Relaxed structures from a DFT study of the aqueous half-reaction [SnCl3(OH)(H2O)2] + 2 e⁻ ⇌ [SnCl3(OH)]²⁻ + 2 H2O

They can include metastable forms and fragments. Learned potentials proposed many of the starting structures.

A dissolved species (3 Cl, 1 H, 1 O and 1 Sn atoms, charge -2, singlet), relaxed in B3LYP-D4 in a continuum of water:
6
pbc="F F F"
Sn 0.251 -0.839 -0.393
Cl 0.408 -0.944 2.22
Cl 2.948 -0.36 -0.658
Cl -2.702 -0.512 -0.317
O 0.028 1.261 -0.451
H -0.934 1.395 -0.401

A dissolved species (3 Cl, 1 H, 1 O and 1 Sn atoms, charge -2, singlet), relaxed in B3LYP-D4 in a continuum of water:
6
pbc="F F F"
Sn -0.04 -0.237 -0.932
Cl -2.082 -1.265 0.354
Cl -1.518 1.882 -1.83
Cl 1.954 -1.896 0.58
O 0.53 1.029 0.659
H 1.157 0.488 1.169

A dissolved species with 12 outer waters (3 Cl, 25 H, 13 O and 1 Sn atoms, charge -2, singlet), relaxed in B3LYP-D4 in a continuum of water:
42
pbc="F F F"
Sn -0.39 -2.122 -0.79
Cl -0.808 -1.246 1.675
Cl 2.316 -2.58 -0.37
Cl -2.964 -1.171 -1.903
O 0.215 -0.181 -1.405
H -0.559 0.298 -1.743
O -3.441 1.77 -0.825
H -3.016 1.731 0.068
H -3.315 0.868 -1.191
O 3.914 1.443 -1.254
H 4.233 0.754 -0.627
H 3.435 0.945 -1.957
O -0.258 3.545 0.485
H 0.464 2.88 0.364
H -0.688 3.599 -0.399
O -1.595 3.419 -1.97
H -2.319 2.833 -1.626
H -2.04 4.225 -2.269
O 2.68 0.578 2.495
H 2.177 0.934 1.717
H 2.938 1.359 3.006
O 2.316 0.073 -3.079
H 2.035 0.655 -3.801
H 1.509 -0.033 -2.503
O 4.525 -0.492 0.691
H 3.991 -0.099 1.419
H 3.937 -1.193 0.343
O 1.533 1.514 0.208
H 2.368 1.638 -0.301
H 1.017 0.854 -0.333
O -2.075 1.769 1.572
H -1.39 2.413 1.261
H -1.622 0.904 1.592
O -4.207 -4.59 1.062
H -5.029 -4.785 1.537
H -4.141 -3.605 1.075
O 1.563 -4.492 2.089
H 1.816 -3.924 1.33
H 1.703 -5.396 1.768
O -3.952 -1.828 1.043
H -3.081 -1.652 1.451
H -3.795 -1.614 0.097

A dissolved species with 12 outer waters (3 Cl, 27 H, 14 O and 1 Sn atoms, charge -2, singlet), relaxed in B3LYP-D4 in a continuum of water:
45
pbc="F F F"
Sn -0.59 -1.268 0.585
Cl -1.08 -2.072 3.035
Cl 2.189 -1.857 0.786
Cl -3.19 -0.015 0.382
O -0.041 0.679 1.245
H -0.848 1.18 1.447
O 0.247 -0.099 -3.016
H -0.489 0.443 -2.651
H -0.075 -1.029 -2.978
O 3.028 3.208 1.999
H 2.602 2.89 1.161
H 3.969 3.006 1.894
O 0.212 -0.389 7.435
H -0.006 -0.083 6.52
H 1.056 -0.855 7.342
O 1.2 -4.024 -1.317
H 1.594 -3.384 -0.682
H 1.946 -4.333 -1.853
O -0.645 -2.733 -2.874
H -0.636 -3.183 -3.732
H 0.009 -3.222 -2.311
O 1.659 1.088 3.297
H 1.067 0.894 2.522
H 2.176 1.87 3.007
O 1.625 2.259 -0.147
H 2.086 1.601 -0.721
H 0.978 1.693 0.361
O 2.603 0.17 -1.672
H 2.554 -0.488 -0.948
H 1.751 0.05 -2.166
O -0.471 0.505 4.926
H -0.748 -0.259 4.38
H 0.325 0.844 4.45
O -1.926 1.439 -2.164
H -2.525 1.096 -2.87
H -2.297 1.074 -1.332
O -3.552 0.127 -3.978
H -3.471 -0.69 -3.423
H -3.074 -0.077 -4.796
O -3.249 -1.964 -2.223
H -3.234 -1.438 -1.396
H -2.321 -2.264 -2.356
O -0.126 3.577 -1.876
H 0.522 3.149 -1.269
H -0.803 2.882 -2.022
